Relaxed surfaces of GaIn4As5 (R3m)

Miller indices refer to the conventional cell with roughly a = 4.2 Å, c = 52.0 Å. A slab's termination, or an adsorbate's site, needn't be the most stable one. Unless it was free, the lattice is the bulk crystal's, which may come from another functional.

A (11-20) slab (25 As, 5 Ga and 20 In atoms), relaxed in r2SCAN+rVV10:
50
Lattice="7.3443 0 0 2.4481 17.3551 0 0 0 22.8204" pbc="T T F"
As 4.987 6.036 6.825
As 2.526 9.592 6.828
As 7.428 2.416 6.889
As 7.42 13.169 6.853
As 4.883 16.714 7.218
In 2.708 7.084 7.538
In 7.598 10.655 7.55
In 5.172 3.534 7.564
In 5.152 14.157 7.652
Ga 0.225 0.204 7.842
In 6 6.822 9.15
In 1.127 3.279 9.178
As 1.126 5.919 9.248
As 6.016 9.465 9.245
In 3.529 10.319 9.177
In 8.432 13.908 9.2
As 3.598 2.413 9.3
As 3.536 12.957 9.284
Ga 6.004 17.313 9.341
As 8.427 16.556 9.405
As 7.303 2.435 11.41
In 4.834 3.365 11.41
As 4.855 6.004 11.41
In 2.345 6.817 11.41
As 2.366 9.464 11.41
In 7.227 10.36 11.41
As 7.256 13.011 11.41
In 4.774 13.904 11.41
As 4.801 16.572 11.41
Ga 9.713 17.324 11.41
As 8.427 16.556 13.416
As 3.598 2.413 13.521
As 3.536 12.957 13.536
Ga 6.004 17.313 13.48
In 1.127 3.279 13.643
As 1.126 5.919 13.572
As 6.016 9.465 13.575
In 3.529 10.319 13.643
In 8.432 13.908 13.62
In 6 6.822 13.671
Ga 0.225 0.204 14.979
In 5.152 14.157 15.168
In 5.172 3.534 15.257
In 2.708 7.084 15.282
In 7.598 10.655 15.271
As 4.883 16.714 15.603
As 7.428 2.416 15.931
As 4.987 6.036 15.995
As 2.526 9.592 15.992
As 7.42 13.169 15.967

A (0 1 -1 20) slab (25 As, 5 Ga and 20 In atoms), relaxed in r2SCAN+rVV10 with the first 10 atoms held:
50
Lattice="4.2402 0 0 0 30.0086 0 0 0 23.0806" pbc="T T F"
As 0 25.437 11.417
As 0 1.469 11.472
In 2.12 2.998 11.512
As 0 7.512 11.531
Ga 2.12 21.026 11.545
In 2.12 26.962 11.453
In 2.12 9.041 11.571
As 0 13.556 11.59
In 2.12 15.087 11.633
As 0 19.609 11.663
As 0 1.31 6.908
As 0 7.38 6.942
As 0 13.387 6.976
As 0 19.387 7.054
As 0 25.211 7.359
In 2.12 2.606 7.657
In 2.12 8.679 7.697
In 2.12 14.692 7.72
In 2.12 20.68 7.795
Ga 2.12 26.386 7.943
In 0 30.003 9.216
In 0 6.1 9.264
In 0 12.155 9.327
As 2.12 28.432 9.251
As 2.12 4.553 9.38
As 2.12 10.602 9.444
In 0 18.156 9.417
As 2.12 16.605 9.474
Ga 0 23.937 9.474
As 2.12 22.569 9.597
As 2.12 22.456 13.549
As 2.12 28.469 13.603
In 0 0.015 13.703
As 2.12 4.505 13.67
As 2.12 10.593 13.746
As 2.12 16.798 13.656
Ga 0 18.162 13.714
In 0 24.007 13.663
In 0 6.058 13.766
In 0 12.157 13.84
Ga 2.12 14.912 15.184
In 2.12 20.526 15.286
In 2.12 26.51 15.322
In 2.12 2.536 15.366
In 2.12 8.601 15.415
As 0 13.825 15.906
As 0 19.188 15.959
As 0 25.201 16.042
As 0 1.214 16.073
As 0 7.278 16.122

A (11-23) slab (25 As, 5 Ga and 20 In atoms), relaxed in r2SCAN+rVV10 with the first 18 atoms held:
50
Lattice="7.3443 0 0 -1.224 17.4841 0 0 0 24.5421" pbc="T T F"
As 6.12 8.695 10.518
In 3.672 9.605 10.629
As 3.672 12.212 10.947
In 1.224 13.125 11.059
As 1.224 15.746 11.379
Ga 6.12 16.464 11.467
As 0 1.408 11.763
In 4.896 2.313 11.874
As 4.896 4.921 12.192
In 2.448 5.83 12.303
As 2.448 8.438 12.622
In 0 9.348 12.733
As 0 11.955 13.052
In 4.896 12.868 13.163
As 4.896 15.489 13.483
Ga 2.448 16.207 13.571
As 3.672 1.151 13.868
In 1.224 2.056 13.978
As 0.182 1.949 7.3
As 1.052 15.779 7.489
As 5.089 5.558 7.689
Ga -0.838 17.122 7.999
In 5.27 2.977 8.105
As 2.695 9.112 8.198
In 2.831 6.535 8.542
As 0.32 12.718 8.552
In 0.398 10.089 8.967
In 5.336 13.456 9.35
Ga 2.302 16.659 9.342
As 4.778 16.011 9.389
As 3.665 1.629 9.65
In 1.21 2.548 9.666
As 1.212 5.169 10.071
In 6.084 6.073 10.092
As 1.211 4.68 14.328
In 6.065 5.524 14.507
As 6.121 8.181 14.771
In 3.615 9.022 14.902
As 3.505 11.698 15.101
Ga -0.846 16.353 15.122
In 1.036 12.816 15.326
As 1.329 15.399 15.644
In 5.261 2.092 15.69
As 0.21 0.995 16.222
In 2.823 5.561 16.17
In 0.444 9.062 16.561
As 5.103 4.475 16.753
In 5.186 11.623 17.035
As 2.71 7.985 17.177
As 0.321 11.491 17.595

A (10-11) slab (30 As, 6 Ga and 24 In atoms), relaxed in r2SCAN+rVV10 with the first 20 atoms held:
60
Lattice="8.4804 0 0 -2.1201 17.3982 0 0 0 24.7784" pbc="T T F"
As 2.12 9.599 10.833
As 6.36 9.599 10.833
In 2.12 6.979 11.018
In 6.36 6.979 11.018
As 0 16.771 11.554
As 4.24 16.771 11.554
In 0 14.137 11.74
In 4.24 14.137 11.74
As 0 6.151 12.303
As 4.24 6.151 12.303
In 0 3.53 12.488
In 4.24 3.53 12.488
As 2.12 13.306 13.026
As 6.36 13.306 13.026
In 2.12 10.686 13.211
In 6.36 10.686 13.211
As 2.12 2.707 13.773
As 6.36 2.707 13.773
Ga 2.12 0.267 13.945
Ga 6.36 0.267 13.945
As 3.358 9.449 6.955
As 0.866 9.476 6.975
In 4.166 7.134 7.812
In 0.047 7.169 7.836
In 6.359 2.966 7.853
As 2.974 16.711 8.032
As 5.501 16.718 8.027
As 6.353 5.921 8.52
As 2.103 5.739 8.596
In 2.248 14.299 8.601
In 6.239 14.314 8.605
As -0.001 13.107 9.237
In 2.115 3.236 9.447
In 4.195 10.197 9.41
In 0.055 10.347 9.413
As 4.249 12.85 9.376
As -0.249 2.5 10.039
As 4.481 2.504 10.037
Ga 4.312 0.073 10.347
Ga 8.407 0.071 10.346
As 0.027 9.751 14.472
As 4.212 9.755 14.476
In -0.013 7.045 14.837
In 4.251 7.051 14.839
As 2.112 16.807 15.043
As 6.367 16.877 15.043
In 2.116 14.021 15.586
In 6.369 14.213 15.592
In 6.352 3.948 16.168
In 2.128 3.957 16.177
As 6.359 6.549 16.307
As 2.119 6.559 16.284
Ga 4.22 1.211 16.537
In -0.701 11.265 16.478
In 4.943 11.272 16.478
Ga 0.022 1.245 16.593
As 0.016 13.689 17.078
As 4.229 13.7 17.064
As 4.241 3.129 17.716
As -0.002 3.178 17.734
